Relaxed structures: R-3m B(10-11) on C2/m Y2Si2O7(010)

3 cells of B(10-11) on 2 of Y2Si2O7(010), with [1-210] along [001]; the film is strained by +2.4% and −4.1% in the plane and +0.5% along its normal. The learned potential PET-MAD placed the film on the substrate, for up to three pairs of terminations. DFT then relaxed up to 6 Å on each side of the interface, with the rest of the substrate held and the rest of the film rigid, and the same atoms of each slab alone.

The interface (B144O70Si20Y20), relaxed in r2SCAN+rVV10:
254
Lattice="4.7177 0 0 1.9208 13.465 0 0 0 50.4" pbc="T T F"
Y 4.017 3.368 6.702
Y 2.618 10.1 6.702
O 0.862 1.823 6.753
O 2.453 4.914 6.751
O 4.181 8.555 6.753
O 5.772 11.646 6.751
O 2.356 0 8.126
Si 1.636 1.46 8.122
Si 1.68 5.273 8.121
O 5.676 6.732 8.126
Si 4.956 8.193 8.122
Si 5 12.006 8.121
O 2.899 2.505 8.278
O 5.136 4.228 8.279
O 1.501 9.237 8.278
O 3.737 10.961 8.279
O 0.706 1.572 9.475
O 2.613 5.163 9.473
O 4.025 8.304 9.475
O 5.932 11.896 9.473
Y 4.017 3.368 10.003
Y 2.619 10.1 10.003
Y 0 0.002 10.913
Y 3.319 6.734 10.913
O 3.301 1.765 11.359
O 4.735 4.969 11.36
O 1.902 8.497 11.359
O 3.337 11.701 11.36
O 1.175 0.807 12.689
Si 2.374 1.897 12.689
O 1.66 3.366 12.689
Si 0.945 4.835 12.689
O 2.145 5.925 12.689
O 4.494 7.54 12.689
Si 5.693 8.63 12.689
O 4.979 10.099 12.689
Si 4.264 11.568 12.689
O 5.464 12.658 12.689
O 3.298 1.777 14.029
O 4.739 4.956 14.029
O 1.9 8.509 14.029
O 3.34 11.688 14.029
Y 0 0 14.428
Y 3.319 6.733 14.428
Y 4.019 3.366 15.433
Y 2.62 10.099 15.433
O 0.72 1.589 15.832
O 2.599 5.143 15.832
O 4.039 8.322 15.832
O 5.918 11.876 15.832
O 2.359 0 17.172
Si 1.644 1.469 17.172
O 2.844 2.559 17.172
O 5.193 4.174 17.172
Si 1.675 5.263 17.172
O 0.96 6.733 17.172
Si 4.964 8.202 17.172
O 1.446 9.291 17.172
O 3.795 10.906 17.172
Si 4.994 11.996 17.172
O 0.72 1.589 18.512
O 2.599 5.143 18.512
O 4.039 8.322 18.512
O 5.918 11.876 18.512
Y 4.019 3.366 18.91
Y 2.62 10.099 18.91
Y 0 0 19.915
Y 3.319 6.733 19.915
O 3.298 1.777 20.314
O 4.739 4.956 20.314
O 1.9 8.509 20.314
O 3.34 11.688 20.314
O 1.175 0.807 21.654
Si 2.374 1.897 21.654
O 1.66 3.366 21.654
Si 0.945 4.835 21.654
O 2.145 5.925 21.654
O 4.494 7.54 21.654
Si 5.693 8.63 21.654
O 4.979 10.099 21.654
Si 4.264 11.568 21.654
O 5.464 12.658 21.654
O 3.313 1.8 22.977
O 4.756 4.982 22.993
O 1.885 8.488 22.993
O 3.327 11.665 22.979
Y 3.319 6.733 23.389
Y 6.633 13.46 23.456
Y 4.051 3.377 24.354
Y 2.604 10.085 24.364
O 0.584 1.641 24.894
O 2.696 5.159 24.85
O 3.938 8.291 24.872
O 6.093 11.824 24.94
O 2.38 0.002 25.332
Si 1.712 1.326 26.023
O 2.85 2.476 26.06
O 5.308 4.191 26.107
O 5.673 6.714 26.086
O 1.349 9.236 26.096
O 3.814 10.991 26.066
Si 4.949 12.147 26.055
Si 1.742 5.319 26.154
Si 4.906 8.12 26.167
O 2.829 5.346 27.433
O 1.12 0.908 27.478
O 3.825 8.089 27.459
O 5.491 12.588 27.524
Y 3.904 3.478 27.681
Y 2.758 9.96 27.667
B 1.161 1.354 28.848
B 3.176 5.864 28.806
B 3.481 7.536 28.828
B 5.496 12.056 28.868
B 1.195 3.075 29.035
B 5.455 10.336 28.981
B 1.832 6.747 29.442
B 4.833 6.66 29.433
B 4.395 2.134 29.603
B 2.61 2.204 29.553
B 4.052 11.206 29.556
B 2.265 11.284 29.592
B 4.202 5.188 30.249
B 0.323 0.72 30.339
B 2.025 0.721 30.33
B 2.482 5.25 30.303
B 4.177 8.127 30.334
B 2.469 8.193 30.284
B 1.711 9.741 30.328
B 4.96 3.647 30.39
B 1.945 3.664 30.43
B 4.707 9.717 30.372
B 4.644 12.655 30.374
B 6.33 12.662 30.379
B 1.924 6.703 31.217
B 4.747 6.666 31.201
B 2.549 2.199 31.3
B 4.451 2.159 31.314
B 2.214 11.206 31.303
B 4.114 11.159 31.307
B 3.361 5.715 31.72
B 1.168 1.223 31.771
B 3.331 7.529 31.776
B 5.567 10.208 31.791
B 5.505 12.03 31.839
B 1.116 3.04 31.874
B 3.462 2.805 32.93
B 5.68 7.298 32.908
B 3.168 11.788 32.925
B 1.213 0.115 33.014
B 3.42 4.616 32.994
B 5.638 9.092 33.012
B 2.035 3.662 33.506
B 4.858 3.686 33.502
B 2.353 8.174 33.502
B 4.248 8.15 33.506
B 6.46 12.638 33.506
B 4.566 12.662 33.502
B 0.344 0.612 34.44
B 2.056 0.592 34.441
B 2.622 2.16 34.36
B 4.335 2.152 34.362
B 2.557 5.1 34.44
B 4.269 5.08 34.441
B 1.83 6.64 34.362
B 4.835 6.649 34.36
B 1.764 9.568 34.441
B 4.77 9.589 34.44
B 2.33 11.137 34.36
B 4.043 11.128 34.362
B 2.031 3.559 35.297
B 4.856 3.583 35.293
B 4.244 8.047 35.297
B 2.351 8.071 35.293
B 6.456 12.536 35.297
B 4.564 12.559 35.293
B 3.462 2.639 35.804
B 5.675 7.128 35.804
B 3.17 11.616 35.804
B 3.424 4.463 35.87
B 5.637 8.952 35.87
B 3.132 13.44 35.87
B 3.529 1.505 37.03
B 1.06 4.167 36.964
B 1.024 5.993 37.03
B 3.272 8.655 36.964
B 3.237 10.482 37.03
B 5.485 13.144 36.964
B 0.241 0.585 37.537
B 2.136 0.561 37.541
B 4.348 5.05 37.541
B 2.454 5.074 37.537
B 1.844 9.538 37.541
B 4.666 9.562 37.537
B 1.931 3.539 38.398
B 4.936 3.548 38.395
B 2.431 8.036 38.395
B 4.144 8.028 38.398
B 4.644 12.525 38.395
B 6.356 12.516 38.398
B 2.658 2 38.475
B 4.37 1.979 38.476
B 1.865 6.468 38.476
B 4.87 6.488 38.475
B 2.365 10.976 38.475
B 4.078 10.956 38.476
B 0.239 0.482 39.328
B 2.132 0.458 39.332
B 4.344 4.947 39.332
B 2.451 4.97 39.328
B 1.84 9.435 39.332
B 4.664 9.459 39.328
B 1.059 4.017 39.816
B 3.272 8.506 39.816
B 5.485 12.994 39.816
B 3.528 1.353 39.893
B 1.023 5.841 39.893
B 3.236 10.33 39.893
B 1.167 1.068 40.966
B 1.13 2.865 41.025
B 3.38 5.557 40.966
B 3.342 7.353 41.025
B 5.593 10.045 40.966
B 5.555 11.842 41.025
B 2.569 1.945 41.516
B 4.454 1.92 41.52
B 1.949 6.409 41.52
B 4.782 6.433 41.516
B 2.277 10.922 41.516
B 4.162 10.897 41.52
B 0.322 0.441 42.39
B 2.042 0.425 42.402
B 1.989 3.38 42.443
B 2.535 4.93 42.39
B 4.255 4.914 42.402
B 4.202 7.868 42.443
B 1.75 9.402 42.402
B 4.748 9.418 42.39
B 6.414 12.357 42.443
B 4.966 3.403 42.456
B 2.462 7.891 42.456
B 4.675 12.379 42.456
B 2.648 1.905 43.318
B 4.37 1.879 43.322
B 1.865 6.368 43.322
B 4.861 6.393 43.318
B 2.357 10.881 43.318
B 4.078 10.856 43.322
B 1.163 1.097 43.704
B 1.141 2.701 43.75
B 3.376 5.585 43.704
B 3.354 7.189 43.75
B 5.588 10.073 43.704
B 5.566 11.677 43.75

The strained slab of R-3m B(10-11) alone (B144), relaxed in r2SCAN+rVV10:
144
Lattice="4.7177 0 0 1.9208 13.465 0 0 0 28" pbc="T T F"
B 1.142 1.399 6.64
B 3.355 5.887 6.64
B 5.568 10.375 6.64
B 1.113 2.986 6.671
B 3.326 7.474 6.671
B 5.539 11.962 6.671
B 2.603 2.212 7.052
B 4.369 2.185 7.055
B 1.864 6.674 7.055
B 4.816 6.7 7.052
B 2.311 11.189 7.052
B 4.077 11.162 7.055
B 0.294 0.709 7.941
B 2.036 0.701 7.939
B 2.507 5.197 7.941
B 4.249 5.189 7.939
B 1.744 9.677 7.939
B 4.72 9.686 7.942
B 1.95 3.649 7.98
B 4.946 3.658 7.977
B 2.441 8.146 7.977
B 4.163 8.137 7.98
B 4.654 12.634 7.977
B 6.376 12.626 7.98
B 2.543 2.184 8.86
B 4.428 2.154 8.865
B 1.923 6.642 8.865
B 4.756 6.673 8.86
B 4.136 11.13 8.865
B 2.251 11.161 8.86
B 1.151 1.233 9.36
B 1.11 3.01 9.43
B 3.363 5.721 9.36
B 3.323 7.499 9.43
B 5.576 10.21 9.36
B 5.536 11.987 9.43
B 3.459 2.79 10.506
B 5.672 7.279 10.506
B 3.167 11.767 10.506
B 1.211 0.102 10.592
B 3.423 4.591 10.592
B 5.636 9.079 10.592
B 2.034 3.642 11.089
B 4.856 3.666 11.085
B 4.247 8.13 11.089
B 2.352 8.154 11.085
B 4.564 12.642 11.085
B 6.459 12.618 11.089
B 2.621 2.14 11.943
B 4.334 2.131 11.945
B 1.829 6.62 11.945
B 4.834 6.628 11.943
B 2.329 11.117 11.943
B 4.042 11.108 11.945
B 0.343 0.592 12.023
B 2.055 0.572 12.024
B 2.555 5.08 12.023
B 4.268 5.06 12.024
B 1.763 9.548 12.024
B 4.768 9.569 12.023
B 2.03 3.539 12.88
B 4.854 3.562 12.876
B 4.242 8.027 12.88
B 2.35 8.051 12.876
B 4.562 12.539 12.876
B 6.455 12.515 12.88
B 3.461 2.619 13.387
B 5.674 7.107 13.387
B 3.169 11.596 13.387
B 3.423 4.443 13.454
B 5.636 8.932 13.454
B 3.131 13.42 13.454
B 1.059 4.147 14.547
B 3.271 8.635 14.547
B 5.484 13.123 14.547
B 3.527 1.485 14.613
B 1.023 5.973 14.613
B 3.235 10.461 14.613
B 2.135 0.541 15.124
B 0.24 0.565 15.12
B 4.347 5.029 15.124
B 2.453 5.053 15.12
B 1.843 9.518 15.124
B 4.665 9.542 15.12
B 1.93 3.519 15.98
B 4.934 3.528 15.978
B 2.43 8.016 15.978
B 4.143 8.008 15.98
B 4.643 12.504 15.978
B 6.355 12.496 15.98
B 2.656 1.98 16.058
B 4.369 1.959 16.059
B 1.864 6.447 16.059
B 4.869 6.468 16.058
B 4.077 10.936 16.059
B 2.364 10.956 16.058
B 2.131 0.438 16.915
B 0.238 0.462 16.911
B 4.343 4.927 16.915
B 2.45 4.95 16.911
B 1.839 9.415 16.915
B 4.663 9.438 16.911
B 1.058 3.997 17.4
B 3.271 8.485 17.4
B 5.484 12.974 17.4
B 3.526 1.333 17.476
B 1.022 5.821 17.476
B 3.234 10.31 17.476
B 1.166 1.048 18.549
B 3.379 5.537 18.549
B 5.592 10.025 18.549
B 1.129 2.845 18.608
B 3.341 7.333 18.608
B 5.554 11.822 18.608
B 2.568 1.925 19.099
B 4.452 1.9 19.103
B 1.948 6.388 19.103
B 4.78 6.413 19.099
B 2.276 10.902 19.099
B 4.16 10.877 19.103
B 0.321 0.421 19.973
B 2.041 0.405 19.985
B 1.988 3.36 20.026
B 4.965 3.382 20.039
B 2.534 4.91 19.973
B 4.254 4.893 19.985
B 4.2 7.848 20.026
B 2.461 7.871 20.039
B 1.749 9.382 19.985
B 4.747 9.398 19.973
B 6.413 12.336 20.026
B 4.673 12.359 20.039
B 2.647 1.884 20.901
B 4.369 1.859 20.905
B 1.864 6.348 20.905
B 4.86 6.373 20.901
B 4.077 10.836 20.905
B 2.355 10.861 20.901
B 1.161 1.076 21.287
B 1.14 2.68 21.333
B 3.374 5.565 21.287
B 3.352 7.169 21.333
B 5.587 10.053 21.287
B 5.565 11.657 21.333
